Relaxed structures from a DFT study of the C11b MoSi2(110) / 2.8 O atoms per nm² / C11b MoSi2(110) junction

They can include metastable forms and reference structures, such as a clean host or a free molecule. Learned potentials proposed many of the starting structures, and made any amorphous part.

The stack (39 Mo, 2 O and 78 Si atoms), relaxed in r2SCAN under constraints:
119
Lattice="9.0348 0 0 4.4962 7.8366 0 0 0 34" pbc="T T F"
Si 1.114 0.645 6.5
Si 5.632 0.645 6.5
Mo 3.383 1.959 6.5
Mo 7.9 1.959 6.5
Si 5.651 3.273 6.5
Si 10.169 3.273 6.5
Si 3.362 4.564 6.5
Si 7.88 4.564 6.5
Mo 5.631 5.877 6.5
Mo 10.148 5.877 6.5
Si 7.899 7.191 6.5
Si 12.417 7.191 6.5
Mo 0 0 8.764
Mo 4.517 0 8.764
Si 2.268 1.314 8.764
Si 6.786 1.314 8.764
Si 4.497 2.604 8.764
Si 9.014 2.604 8.764
Mo 2.248 3.918 8.764
Mo 6.765 3.918 8.764
Si 4.517 5.232 8.764
Si 9.034 5.232 8.764
Si 6.745 6.523 8.764
Si 11.262 6.523 8.764
Si 1.112 0.646 11.019
Si 5.635 0.654 11.028
Mo 3.391 1.954 11.002
Mo 7.897 1.968 11.003
Si 10.153 3.272 11.035
Si 3.385 4.575 11.027
Si 7.877 4.562 11.037
Mo 5.635 5.872 11.006
Mo 10.14 5.884 11.014
Si 7.892 7.183 11.04
Si 12.41 7.184 11.049
Si 5.644 3.272 11.063
Mo 11.25 3.978 13.181
Mo 13.503 7.836 13.205
Si 2.265 1.305 13.259
Si 6.787 1.303 13.304
Si 4.474 2.604 13.309
Si 9.049 2.583 13.342
Mo 6.739 3.882 13.315
Si 8.982 5.227 13.306
Si 6.703 6.555 13.315
Si 11.3 6.555 13.295
Mo 9.037 7.789 13.292
Si 4.475 5.227 13.376
O 2.373 1.322 15.056
O 11.192 3.893 15.26
Si 5.681 0.606 15.495
Si 5.601 3.361 15.543
Si 7.942 4.591 15.535
Mo 10.203 5.809 15.535
Mo 5.646 5.886 15.537
Si 12.489 7.179 15.532
Si 7.543 7.521 15.455
Mo 7.855 2.02 15.562
Si 10.335 2.519 15.648
Si 5.553 7.366 17.593
Si 7.896 0.683 17.726
Mo 5.546 2.043 17.704
Si 7.806 3.373 17.732
Si 5.523 4.64 17.694
Mo 7.838 6.014 17.679
Si 10.062 7.268 17.687
Si 3.27 0.822 17.802
Si 3.292 3.341 17.767
Si 10.128 4.591 17.778
Mo 12.341 5.932 17.787
Mo 10.055 2.032 17.96
Si 6.704 5.319 19.942
Si 4.425 6.604 19.943
Mo 2.193 0.068 20.006
Mo 6.695 0.077 19.999
Si 4.464 1.383 19.991
Si 2.184 2.705 20.042
Si 6.678 2.683 19.971
Mo 4.451 3.994 20.012
Mo 8.937 4.019 20.01
Si 11.22 5.314 19.983
Si 8.93 6.607 19.973
Si 8.933 1.371 20.05
Si 5.553 4.648 22.244
Si 3.301 0.723 22.251
Si 7.81 0.718 22.26
Mo 5.567 2.035 22.271
Mo 10.082 2.037 22.276
Si 3.322 3.354 22.262
Si 7.828 3.352 22.257
Si 10.065 4.646 22.253
Mo 7.815 5.956 22.269
Mo 12.332 5.956 22.269
Si 5.561 7.262 22.252
Si 10.078 7.265 22.25
Mo 2.184 0.077 24.522
Mo 6.701 0.077 24.522
Si 4.452 1.391 24.522
Si 8.969 1.391 24.522
Si 2.163 2.682 24.522
Si 6.681 2.682 24.522
Mo 4.432 3.996 24.522
Mo 8.949 3.996 24.522
Si 6.7 5.309 24.522
Si 11.218 5.309 24.522
Si 4.411 6.6 24.522
Si 8.929 6.6 24.522
Si 3.298 0.723 26.786
Si 7.815 0.723 26.786
Mo 5.566 2.036 26.786
Mo 10.084 2.036 26.786
Si 3.317 3.35 26.786
Si 7.835 3.35 26.786
Si 5.546 4.641 26.786
Si 10.063 4.641 26.786
Mo 7.814 5.955 26.786
Mo 12.332 5.955 26.786
Si 5.565 7.269 26.786
Si 10.083 7.269 26.786

The stack (39 Mo, 2 O and 78 Si atoms), relaxed in r2SCAN under constraints:
119
Lattice="9.0348 0 0 4.4962 7.8366 0 0 0 34" pbc="T T F"
Si 1.114 0.645 6.5
Si 5.632 0.645 6.5
Mo 3.383 1.959 6.5
Mo 7.9 1.959 6.5
Si 5.651 3.273 6.5
Si 10.169 3.273 6.5
Si 3.362 4.564 6.5
Si 7.88 4.564 6.5
Mo 5.631 5.877 6.5
Mo 10.148 5.877 6.5
Si 7.899 7.191 6.5
Si 12.417 7.191 6.5
Mo 0 0 8.764
Mo 4.517 0 8.764
Si 2.268 1.314 8.764
Si 6.786 1.314 8.764
Si 4.497 2.604 8.764
Si 9.014 2.604 8.764
Mo 2.248 3.918 8.764
Mo 6.765 3.918 8.764
Si 4.517 5.232 8.764
Si 9.034 5.232 8.764
Si 6.745 6.523 8.764
Si 11.262 6.523 8.764
Si 1.121 0.645 11.034
Si 5.635 0.648 11.044
Mo 3.387 1.953 11
Mo 7.898 1.957 11.008
Si 10.166 3.27 11.04
Si 3.372 4.568 11.019
Si 7.878 4.565 11.037
Mo 5.629 5.876 11.015
Mo 10.143 5.882 11
Si 7.894 7.188 11.046
Si 12.413 7.188 11.041
Si 5.645 3.269 11.052
Mo 2.246 3.9 13.207
Mo 4.512 0.016 13.272
Mo 9.034 0.002 13.273
Si 2.27 1.312 13.296
Si 6.777 1.313 13.311
Si 4.492 2.621 13.329
Si 9.014 2.604 13.285
Mo 6.764 3.911 13.285
Si 4.502 5.22 13.328
Si 9.019 5.222 13.286
Si 6.745 6.519 13.331
Si 11.285 6.508 13.287
Si 10.237 3.307 15.423
Mo 10.151 5.862 15.413
Mo 7.922 1.956 15.538
Mo 5.66 5.895 15.513
Si 5.667 0.59 15.58
Si 1.131 0.677 15.576
Mo 3.393 1.947 15.551
Si 5.575 3.334 15.598
Si 7.921 4.563 15.632
Si 7.926 7.14 15.602
Si 12.43 7.136 15.553
Si 3.363 4.613 16.045
Mo 0.054 0.036 17.822
Si 2.353 1.181 17.815
Si 6.751 1.176 17.828
Si 4.539 2.434 17.821
Si 8.764 2.559 17.798
Mo 6.637 3.843 17.82
O 3.141 4.947 17.826
Si 10.428 5.293 17.835
Si 6.706 6.427 17.821
Mo 9.03 7.763 17.821
O 10.092 3.558 18.065
Si 3.382 4.665 19.62
Si 5.571 3.353 20.046
Si 10.224 3.373 19.999
Si 7.919 7.168 20.043
Si 5.656 0.628 20.067
Si 1.118 0.738 20.064
Mo 3.394 1.966 20.088
Mo 7.887 1.975 20.106
Si 7.912 4.586 20.052
Mo 5.654 5.925 20.126
Si 12.419 7.178 20.095
Mo 10.145 5.925 20.25
Si 6.764 1.35 22.327
Si 2.257 1.357 22.325
Si 9.017 2.65 22.318
Si 4.481 2.661 22.304
Si 4.491 5.256 22.306
Si 6.738 6.563 22.31
Mo 9.029 0.042 22.362
Mo 4.502 0.056 22.378
Mo 11.273 3.943 22.415
Mo 6.754 3.951 22.355
Si 9.01 5.257 22.355
Si 11.284 6.551 22.357
Si 1.103 0.685 24.606
Si 5.621 0.685 24.606
Mo 3.372 1.999 24.606
Mo 7.889 1.999 24.606
Si 5.64 3.313 24.606
Si 10.158 3.313 24.606
Si 3.351 4.603 24.606
Si 7.869 4.603 24.606
Mo 5.62 5.917 24.606
Mo 10.137 5.917 24.606
Si 7.888 7.231 24.606
Si 12.406 7.231 24.606
Mo 4.506 0.04 26.87
Mo 9.024 0.04 26.87
Si 2.257 1.354 26.87
Si 6.775 1.354 26.87
Si 4.486 2.644 26.87
Si 9.003 2.644 26.87
Mo 6.755 3.958 26.87
Mo 11.272 3.958 26.87
Si 4.506 5.272 26.87
Si 9.023 5.272 26.87
Si 6.734 6.563 26.87
Si 11.252 6.563 26.87

The stack (39 Mo, 2 O and 78 Si atoms), relaxed in r2SCAN under constraints:
119
Lattice="9.0348 0 0 4.4962 7.8366 0 0 0 34" pbc="T T F"
Si 1.114 0.645 6.5
Si 5.632 0.645 6.5
Mo 3.383 1.959 6.5
Mo 7.9 1.959 6.5
Si 5.651 3.273 6.5
Si 10.169 3.273 6.5
Si 3.362 4.564 6.5
Si 7.88 4.564 6.5
Mo 5.631 5.877 6.5
Mo 10.148 5.877 6.5
Si 7.899 7.191 6.5
Si 12.417 7.191 6.5
Mo 0 0 8.764
Mo 4.517 0 8.764
Si 2.268 1.314 8.764
Si 6.786 1.314 8.764
Si 4.497 2.604 8.764
Si 9.014 2.604 8.764
Mo 2.248 3.918 8.764
Mo 6.765 3.918 8.764
Si 4.517 5.232 8.764
Si 9.034 5.232 8.764
Si 6.745 6.523 8.764
Si 11.262 6.523 8.764
Si 1.121 0.649 11.036
Si 5.636 0.648 11.037
Mo 3.378 1.966 10.999
Mo 7.897 1.958 11.01
Si 5.644 3.268 11.049
Si 10.161 3.269 11.042
Si 3.369 4.566 11.039
Si 7.882 4.564 11.042
Mo 5.632 5.877 11.008
Mo 10.15 5.87 10.999
Si 7.897 7.19 11.046
Si 12.411 7.189 11.038
Mo 4.505 0.003 13.216
Si 2.274 1.309 13.295
Si 6.766 1.302 13.329
Si 4.505 2.59 13.324
Si 9.011 2.599 13.316
Mo 2.252 3.913 13.257
Mo 6.757 3.919 13.279
Si 4.506 5.227 13.301
Si 9.027 5.238 13.295
Si 6.758 6.53 13.317
Si 11.26 6.55 13.284
Mo 4.498 7.833 13.264
Mo 10.163 5.861 15.423
Si 1.165 0.628 15.546
Mo 3.355 1.993 15.524
Mo 7.926 1.983 15.498
Mo 5.607 5.882 15.514
Si 12.372 7.22 15.539
Si 5.656 3.195 15.603
Si 10.144 3.292 15.562
Si 3.34 4.604 15.578
Si 7.888 4.611 15.58
Si 8.019 7.245 15.671
Si 5.713 0.592 16.062
O 8.091 6.995 17.552
Mo 0.028 0.049 17.799
O 5.583 0.918 17.799
Si 2.17 1.48 17.804
Si 4.538 2.436 17.794
Si 8.894 2.644 17.794
Mo 6.711 3.999 17.801
Mo 11.221 3.952 17.798
Si 4.408 5.206 17.792
Si 9.073 5.41 17.776
Si 6.509 6.447 17.811
Si 5.633 0.593 19.532
Si 1.117 0.677 20.045
Si 5.639 3.214 19.994
Si 10.122 3.324 20.027
Si 3.313 4.638 20.013
Si 7.873 4.638 19.994
Si 12.338 7.264 20.035
Mo 3.339 2.008 20.081
Mo 7.9 2.012 20.1
Mo 5.614 5.925 20.08
Mo 10.11 5.907 20.158
Si 7.949 7.279 20.172
Mo 9.004 0.03 22.336
Si 2.234 1.35 22.314
Si 6.737 1.339 22.267
Si 4.484 2.634 22.277
Si 8.981 2.638 22.277
Mo 6.728 3.956 22.328
Mo 11.258 3.951 22.339
Si 4.476 5.261 22.293
Si 8.999 5.264 22.301
Si 6.719 6.56 22.32
Si 11.236 6.586 22.303
Mo 4.475 0.04 22.398
Si 1.085 0.683 24.578
Si 5.602 0.683 24.578
Mo 3.353 1.997 24.578
Mo 7.87 1.997 24.578
Si 5.622 3.31 24.578
Si 10.139 3.31 24.578
Si 3.333 4.601 24.578
Si 7.85 4.601 24.578
Mo 5.601 5.915 24.578
Mo 10.119 5.915 24.578
Si 7.87 7.229 24.578
Si 12.387 7.229 24.578
Mo 4.488 0.037 26.842
Mo 9.005 0.037 26.842
Si 2.239 1.351 26.842
Si 6.756 1.351 26.842
Si 4.467 2.642 26.842
Si 8.985 2.642 26.842
Mo 6.736 3.956 26.842
Mo 11.253 3.956 26.842
Si 4.487 5.27 26.842
Si 9.004 5.27 26.842
Si 6.715 6.56 26.842
Si 11.233 6.56 26.842

The stack (39 Mo, 2 O and 78 Si atoms), relaxed in r2SCAN under constraints:
119
Lattice="9.0348 0 0 4.4962 7.8366 0 0 0 34" pbc="T T F"
Si 1.114 0.645 6.5
Si 5.632 0.645 6.5
Mo 3.383 1.959 6.5
Mo 7.9 1.959 6.5
Si 5.651 3.273 6.5
Si 10.169 3.273 6.5
Si 3.362 4.564 6.5
Si 7.88 4.564 6.5
Mo 5.631 5.877 6.5
Mo 10.148 5.877 6.5
Si 7.899 7.191 6.5
Si 12.417 7.191 6.5
Mo 0 0 8.764
Mo 4.517 0 8.764
Si 2.268 1.314 8.764
Si 6.786 1.314 8.764
Si 4.497 2.604 8.764
Si 9.014 2.604 8.764
Mo 2.248 3.918 8.764
Mo 6.765 3.918 8.764
Si 4.517 5.232 8.764
Si 9.034 5.232 8.764
Si 6.745 6.523 8.764
Si 11.262 6.523 8.764
Si 5.632 0.637 11.003
Si 1.121 0.654 11.038
Mo 3.381 1.958 11.001
Mo 7.901 1.96 11.015
Si 5.637 3.268 11.03
Si 10.181 3.264 11.021
Si 3.359 4.563 11.033
Si 7.88 4.57 11.023
Mo 5.622 5.883 11.039
Mo 10.153 5.869 11.005
Si 7.895 7.185 11.055
Si 12.418 7.199 11.076
Si 6.736 1.293 13.192
Si 8.948 2.697 13.248
Mo 9.021 7.808 13.213
Mo 9.02 0.014 13.332
Si 2.324 1.281 13.293
Si 4.511 2.559 13.309
Mo 6.74 3.925 13.27
Mo 11.258 3.908 13.261
Si 4.495 5.235 13.301
Si 9.029 5.231 13.285
Si 6.744 6.548 13.35
Si 11.242 6.553 13.329
O 9.075 1.859 14.749
Mo 3.423 1.955 15.5
Si 10.202 2.925 15.527
Si 5.649 2.999 15.459
Si 3.39 4.531 15.502
Si 7.92 4.644 15.476
Mo 5.657 5.819 15.55
Mo 10.17 5.808 15.512
Si 12.42 7.044 15.487
Si 7.907 7.249 15.495
O 6.729 1.85 16.161
Mo 6.81 0.027 17.638
Si 4.541 6.616 17.642
Si 9.051 6.588 17.617
Si 4.508 1.247 17.666
Si 9.105 1.297 17.736
Si 2.287 2.56 17.668
Si 6.91 2.599 17.709
Mo 4.567 3.892 17.691
Mo 9.104 3.866 17.69
Si 6.818 5.13 17.671
Si 11.342 5.157 17.678
Mo 6.767 7.808 17.723
Si 3.42 0.624 19.899
Si 7.934 0.614 19.901
Mo 1.17 1.943 19.948
Mo 5.694 1.934 19.905
Si 3.438 3.245 19.906
Si 7.969 3.257 19.949
Si 5.672 4.54 19.906
Si 10.193 4.547 19.911
Mo 3.425 5.855 19.904
Mo 7.943 5.86 19.902
Si 5.682 7.167 19.916
Si 10.212 7.168 19.879
Si 4.577 1.288 22.167
Si 9.092 1.286 22.176
Si 2.295 2.582 22.185
Si 6.804 2.58 22.178
Mo 4.559 3.896 22.179
Mo 9.075 3.9 22.186
Si 6.825 5.211 22.171
Si 11.343 5.21 22.172
Si 4.537 6.5 22.173
Si 9.057 6.503 22.168
Mo 6.807 7.81 22.185
Mo 11.323 7.813 22.179
Si 3.425 0.623 24.438
Si 7.942 0.623 24.438
Mo 1.176 1.937 24.438
Mo 5.693 1.937 24.438
Si 3.444 3.251 24.438
Si 7.962 3.251 24.438
Si 5.673 4.542 24.438
Si 10.19 4.542 24.438
Mo 3.424 5.855 24.438
Mo 7.941 5.855 24.438
Si 5.692 7.169 24.438
Si 10.21 7.169 24.438
Si 4.579 1.292 26.702
Si 9.096 1.292 26.702
Si 2.29 2.582 26.702
Si 6.807 2.582 26.702
Mo 4.558 3.896 26.702
Mo 9.076 3.896 26.702
Si 6.827 5.21 26.702
Si 11.344 5.21 26.702
Si 4.538 6.501 26.702
Si 9.055 6.501 26.702
Mo 6.806 7.814 26.702
Mo 11.324 7.814 26.702

The stack (40 Mo, 2 O and 80 Si atoms), relaxed in r2SCAN under constraints:
122
Lattice="9.0348 0 0 4.4962 7.8366 0 0 0 34" pbc="T T F"
Si 1.114 0.645 6.5
Si 5.632 0.645 6.5
Mo 3.383 1.959 6.5
Mo 7.9 1.959 6.5
Si 5.651 3.273 6.5
Si 10.169 3.273 6.5
Si 3.362 4.564 6.5
Si 7.88 4.564 6.5
Mo 5.631 5.877 6.5
Mo 10.148 5.877 6.5
Si 7.899 7.191 6.5
Si 12.417 7.191 6.5
Mo 0 0 8.764
Mo 4.517 0 8.764
Si 2.268 1.314 8.764
Si 6.786 1.314 8.764
Si 4.497 2.604 8.764
Si 9.014 2.604 8.764
Mo 2.248 3.918 8.764
Mo 6.765 3.918 8.764
Si 4.517 5.232 8.764
Si 9.034 5.232 8.764
Si 6.745 6.523 8.764
Si 11.262 6.523 8.764
Si 1.112 0.648 11.029
Si 5.641 0.648 11.022
Mo 3.384 1.959 11.026
Mo 7.898 1.966 11.028
Si 5.655 3.275 11.02
Si 10.163 3.27 11.028
Si 3.358 4.565 11.023
Si 7.88 4.563 11.027
Mo 5.631 5.875 11.027
Mo 10.149 5.877 11.028
Si 7.901 7.193 11.024
Si 12.416 7.193 11.031
Si 4.483 2.6 13.25
Mo 4.542 0.005 13.286
Mo 9.029 0.021 13.287
Si 2.261 1.306 13.294
Si 6.796 1.314 13.315
Si 9.015 2.601 13.313
Mo 6.779 3.925 13.319
Mo 11.27 3.909 13.293
Si 4.49 5.235 13.274
Si 9.044 5.246 13.282
Si 6.754 6.526 13.274
Si 11.259 6.52 13.3
Si 5.558 3.232 15.444
Mo 5.523 5.924 15.42
Mo 3.381 1.915 15.537
Si 3.362 4.547 15.545
Si 8.016 4.492 15.532
Si 7.94 7.241 15.484
Si 1.136 0.612 15.573
Si 5.67 0.639 15.615
Mo 7.907 1.949 15.611
Si 10.216 3.219 15.615
Mo 10.142 5.838 15.607
Si 12.416 7.163 15.571
O 6.957 5.194 16.765
O 5.332 3.597 17.305
Si 2.314 1.184 17.833
Si 4.458 5.17 17.816
Si 4.432 2.317 17.944
Si 9.191 2.443 17.917
Mo 2.343 3.796 17.894
Si 11.339 6.442 17.889
Mo 4.627 7.695 17.872
Mo 9.113 7.706 17.898
Si 6.932 1.194 17.955
Si 9.259 5.057 18.036
Si 6.913 6.463 18.001
Mo 7.138 3.67 18.168
Si 1.289 0.475 20.192
Si 5.82 0.477 20.223
Mo 3.557 1.794 20.19
Si 5.858 3.082 20.225
Si 10.356 3.108 20.212
Si 3.557 4.398 20.16
Mo 5.801 5.719 20.152
Mo 10.35 5.735 20.229
Si 8.091 7.022 20.236
Si 12.598 7.026 20.197
Mo 8.113 1.75 20.255
Si 8.098 4.415 20.285
Si 2.452 1.142 22.48
Si 6.98 1.139 22.479
Si 4.686 2.435 22.471
Si 9.212 2.429 22.479
Mo 2.443 3.749 22.47
Mo 6.952 3.754 22.481
Si 4.703 5.057 22.467
Si 9.233 5.063 22.495
Si 6.928 6.352 22.474
Si 11.463 6.355 22.483
Mo 4.696 7.652 22.48
Mo 9.199 7.67 22.475
Si 1.306 0.474 24.74
Si 5.823 0.474 24.74
Mo 3.574 1.788 24.74
Mo 8.092 1.788 24.74
Si 5.843 3.102 24.74
Si 10.36 3.102 24.74
Si 3.554 4.392 24.74
Si 8.071 4.392 24.74
Mo 5.823 5.706 24.74
Mo 10.34 5.706 24.74
Si 8.091 7.02 24.74
Si 12.608 7.02 24.74
Si 2.46 1.142 27.004
Si 6.978 1.142 27.004
Si 4.689 2.433 27.004
Si 9.206 2.433 27.004
Mo 2.44 3.747 27.004
Mo 6.957 3.747 27.004
Si 4.708 5.061 27.004
Si 9.226 5.061 27.004
Si 6.937 6.351 27.004
Si 11.454 6.351 27.004
Mo 4.688 7.665 27.004
Mo 9.205 7.665 27.004

One of the parted halves (20 Mo, 1 O and 40 Si atoms), relaxed in r2SCAN with the first 24 atoms held:
61
Lattice="9.0348 0 0 4.4962 7.8366 0 0 0 34" pbc="T T F"
Si 1.306 0.474 24.74
Si 5.823 0.474 24.74
Mo 3.574 1.788 24.74
Mo 8.092 1.788 24.74
Si 5.843 3.102 24.74
Si 10.36 3.102 24.74
Si 3.554 4.392 24.74
Si 8.071 4.392 24.74
Mo 5.823 5.706 24.74
Mo 10.34 5.706 24.74
Si 8.091 7.02 24.74
Si 12.608 7.02 24.74
Si 2.46 1.142 27.004
Si 6.978 1.142 27.004
Si 4.689 2.433 27.004
Si 9.206 2.433 27.004
Mo 2.44 3.747 27.004
Mo 6.957 3.747 27.004
Si 4.708 5.061 27.004
Si 9.226 5.061 27.004
Si 6.937 6.351 27.004
Si 11.454 6.351 27.004
Mo 4.688 7.665 27.004
Mo 9.205 7.665 27.004
O 10.435 5.531 16.809
Si 6.974 1.166 17.933
Si 9.197 2.414 17.935
Si 4.722 5.055 17.935
Si 6.911 6.363 17.932
Si 2.441 1.139 18.019
Si 4.695 2.445 18.02
Mo 2.464 3.697 18.039
Mo 6.974 3.758 18.044
Si 9.184 5.036 17.975
Si 11.49 6.371 17.974
Mo 4.663 7.653 18.044
Mo 9.162 7.733 18.037
Si 1.297 0.467 20.202
Si 5.812 0.477 20.183
Mo 8.089 1.784 20.228
Si 5.849 3.103 20.202
Si 10.37 3.086 20.187
Si 3.557 4.373 20.186
Si 8.063 4.384 20.219
Mo 5.821 5.703 20.227
Mo 10.34 5.699 20.191
Si 8.088 7.028 20.184
Si 12.615 7.02 20.219
Mo 3.575 1.781 20.269
Si 2.454 1.137 22.477
Si 6.969 1.137 22.471
Si 4.694 2.434 22.477
Si 9.213 2.435 22.471
Mo 6.959 3.747 22.485
Mo 2.434 3.754 22.488
Si 4.701 5.055 22.471
Si 9.224 5.058 22.476
Si 6.943 6.355 22.47
Si 11.455 6.35 22.476
Mo 4.685 7.662 22.485
Mo 9.21 7.655 22.489

One of the parted halves (20 Mo, 2 O and 40 Si atoms), relaxed in r2SCAN with the first 24 atoms held:
62
Lattice="9.0348 0 0 4.4962 7.8366 0 0 0 34" pbc="T T F"
Si 1.306 0.474 24.74
Si 5.823 0.474 24.74
Mo 3.574 1.788 24.74
Mo 8.092 1.788 24.74
Si 5.843 3.102 24.74
Si 10.36 3.102 24.74
Si 3.554 4.392 24.74
Si 8.071 4.392 24.74
Mo 5.823 5.706 24.74
Mo 10.34 5.706 24.74
Si 8.091 7.02 24.74
Si 12.608 7.02 24.74
Si 2.46 1.142 27.004
Si 6.978 1.142 27.004
Si 4.689 2.433 27.004
Si 9.206 2.433 27.004
Mo 2.44 3.747 27.004
Mo 6.957 3.747 27.004
Si 4.708 5.061 27.004
Si 9.226 5.061 27.004
Si 6.937 6.351 27.004
Si 11.454 6.351 27.004
Mo 4.688 7.665 27.004
Mo 9.205 7.665 27.004
O 8.249 1.418 16.779
O 3.417 2.159 16.778
Si 2.458 1.13 17.928
Si 6.934 1.137 17.93
Si 4.733 2.438 17.93
Si 9.209 2.446 17.928
Mo 2.392 3.769 18.034
Si 9.22 5.05 18.005
Si 4.687 5.08 17.993
Si 11.475 6.332 17.992
Si 6.943 6.362 18.005
Mo 4.736 7.643 18.034
Mo 6.895 3.816 18.054
Mo 9.268 7.596 18.054
Si 1.31 0.457 20.204
Si 5.826 0.459 20.21
Mo 3.572 1.796 20.182
Mo 8.095 1.78 20.182
Si 5.84 3.117 20.21
Si 10.357 3.119 20.204
Si 3.537 4.402 20.192
Si 8.062 4.394 20.199
Si 8.101 7.018 20.199
Si 12.626 7.01 20.192
Mo 5.826 5.697 20.264
Mo 10.336 5.715 20.264
Si 2.458 1.141 22.47
Si 6.976 1.141 22.471
Si 4.691 2.435 22.471
Si 9.208 2.435 22.47
Mo 2.441 3.738 22.484
Mo 6.959 3.737 22.488
Si 4.701 5.056 22.475
Si 9.218 5.058 22.477
Si 6.945 6.354 22.477
Si 11.462 6.356 22.475
Mo 4.687 7.675 22.484
Mo 9.203 7.676 22.488

One of the parted halves (20 Mo, 2 O and 40 Si atoms), relaxed in r2SCAN with the first 24 atoms held:
62
Lattice="9.0348 0 0 4.4962 7.8366 0 0 0 34" pbc="T T F"
Si 1.114 0.645 6.5
Si 5.632 0.645 6.5
Mo 3.383 1.959 6.5
Mo 7.9 1.959 6.5
Si 5.651 3.273 6.5
Si 10.169 3.273 6.5
Si 3.362 4.564 6.5
Si 7.88 4.564 6.5
Mo 5.631 5.877 6.5
Mo 10.148 5.877 6.5
Si 7.899 7.191 6.5
Si 12.417 7.191 6.5
Mo 0 0 8.764
Mo 4.517 0 8.764
Si 2.268 1.314 8.764
Si 6.786 1.314 8.764
Si 4.497 2.604 8.764
Si 9.014 2.604 8.764
Mo 2.248 3.918 8.764
Mo 6.765 3.918 8.764
Si 4.517 5.232 8.764
Si 9.034 5.232 8.764
Si 6.745 6.523 8.764
Si 11.262 6.523 8.764
Si 1.121 0.649 11.028
Si 5.639 0.649 11.028
Mo 3.381 1.969 11.018
Mo 7.898 1.969 11.018
Si 5.649 3.271 11.031
Si 10.166 3.271 11.031
Si 3.364 4.565 11.031
Si 7.882 4.565 11.031
Mo 5.633 5.868 11.02
Mo 10.15 5.868 11.02
Si 7.892 7.189 11.028
Si 12.409 7.189 11.028
Mo 4.513 0.007 13.244
Mo 9.031 0.007 13.244
Si 2.28 1.311 13.311
Si 6.797 1.311 13.312
Si 4.492 2.592 13.293
Si 9.01 2.592 13.294
Mo 6.762 3.921 13.32
Mo 11.279 3.921 13.32
Si 4.511 5.256 13.294
Si 9.029 5.256 13.293
Si 6.731 6.531 13.309
Si 11.248 6.531 13.309
Si 1.145 0.61 15.51
Si 5.663 0.609 15.511
Mo 3.45 1.89 15.463
Mo 7.967 1.891 15.464
Mo 5.6 5.891 15.459
Mo 10.117 5.89 15.459
Si 7.91 7.164 15.51
Si 12.427 7.165 15.51
Si 5.626 3.251 15.55
Si 10.146 3.251 15.554
Si 3.397 4.56 15.562
Si 7.914 4.561 15.559
O 6.616 4.164 16.724
O 11.128 4.176 16.725

One of the parted halves (20 Mo, 1 O and 40 Si atoms), relaxed in r2SCAN with the first 24 atoms held:
61
Lattice="9.0348 0 0 4.4962 7.8366 0 0 0 34" pbc="T T F"
Si 1.114 0.645 6.5
Si 5.632 0.645 6.5
Mo 3.383 1.959 6.5
Mo 7.9 1.959 6.5
Si 5.651 3.273 6.5
Si 10.169 3.273 6.5
Si 3.362 4.564 6.5
Si 7.88 4.564 6.5
Mo 5.631 5.877 6.5
Mo 10.148 5.877 6.5
Si 7.899 7.191 6.5
Si 12.417 7.191 6.5
Mo 0 0 8.764
Mo 4.517 0 8.764
Si 2.268 1.314 8.764
Si 6.786 1.314 8.764
Si 4.497 2.604 8.764
Si 9.014 2.604 8.764
Mo 2.248 3.918 8.764
Mo 6.765 3.918 8.764
Si 4.517 5.232 8.764
Si 9.034 5.232 8.764
Si 6.745 6.523 8.764
Si 11.262 6.523 8.764
Si 1.119 0.649 11.026
Si 5.64 0.649 11.033
Mo 3.385 1.961 11.019
Mo 7.895 1.968 11.015
Si 5.65 3.272 11.028
Si 10.162 3.268 11.033
Si 3.369 4.568 11.033
Si 7.881 4.564 11.028
Mo 5.636 5.869 11.016
Mo 10.146 5.876 11.019
Si 7.892 7.188 11.033
Si 12.411 7.189 11.026
Mo 9.033 0.004 13.235
Mo 4.518 0.001 13.276
Si 2.276 1.319 13.302
Si 6.795 1.308 13.32
Si 4.488 2.602 13.284
Si 9.015 2.594 13.32
Mo 2.248 3.918 13.276
Mo 6.763 3.922 13.312
Si 4.512 5.248 13.317
Si 9.041 5.239 13.284
Si 6.734 6.535 13.317
Si 11.255 6.519 13.302
Si 1.132 0.645 15.484
Mo 7.942 1.887 15.467
Mo 3.405 1.968 15.459
Si 5.613 3.249 15.528
Si 7.92 4.586 15.528
Mo 5.604 5.923 15.464
Mo 10.13 5.863 15.459
Si 12.409 7.176 15.484
Si 5.633 0.619 15.571
Si 10.191 3.259 15.571
Si 3.346 4.566 15.569
Si 7.906 7.207 15.569
O 6.67 4.085 16.693

One of the parted halves (20 Mo, 1 O and 40 Si atoms), relaxed in r2SCAN with the first 24 atoms held:
61
Lattice="9.0348 0 0 4.4962 7.8366 0 0 0 34" pbc="T T F"
Si 1.306 0.474 24.74
Si 5.823 0.474 24.74
Mo 3.574 1.788 24.74
Mo 8.092 1.788 24.74
Si 5.843 3.102 24.74
Si 10.36 3.102 24.74
Si 3.554 4.392 24.74
Si 8.071 4.392 24.74
Mo 5.823 5.706 24.74
Mo 10.34 5.706 24.74
Si 8.091 7.02 24.74
Si 12.608 7.02 24.74
Si 2.46 1.142 27.004
Si 6.978 1.142 27.004
Si 4.689 2.433 27.004
Si 9.206 2.433 27.004
Mo 2.44 3.747 27.004
Mo 6.957 3.747 27.004
Si 4.708 5.061 27.004
Si 9.226 5.061 27.004
Si 6.937 6.351 27.004
Si 11.454 6.351 27.004
Mo 4.688 7.665 27.004
Mo 9.205 7.665 27.004
O 3.683 1.599 16.811
Si 6.994 1.142 17.935
Si 9.183 2.449 17.932
Si 4.706 5.089 17.932
Si 6.93 6.337 17.935
Si 2.419 1.125 17.974
Si 4.725 2.46 17.973
Mo 6.934 3.739 18.044
Mo 2.396 3.823 18.038
Si 9.207 5.064 18.019
Si 11.461 6.369 18.019
Mo 9.23 7.622 18.04
Mo 4.706 7.682 18.044
Si 1.299 0.469 20.219
Si 5.828 0.459 20.187
Mo 3.577 1.784 20.191
Mo 8.092 1.789 20.227
Si 5.851 3.105 20.219
Si 10.359 3.113 20.184
Si 3.545 4.399 20.184
Si 8.063 4.389 20.202
Mo 5.822 5.707 20.227
Si 8.102 7.008 20.187
Si 12.616 7.025 20.202
Mo 10.342 5.702 20.269
Si 2.459 1.142 22.476
Si 6.971 1.138 22.471
Si 4.69 2.434 22.476
Si 9.213 2.439 22.471
Mo 2.445 3.738 22.489
Mo 6.955 3.746 22.485
Si 4.7 5.058 22.471
Si 9.22 5.057 22.478
Si 6.944 6.355 22.471
Si 11.46 6.354 22.477
Mo 4.69 7.667 22.485
Mo 9.2 7.674 22.487
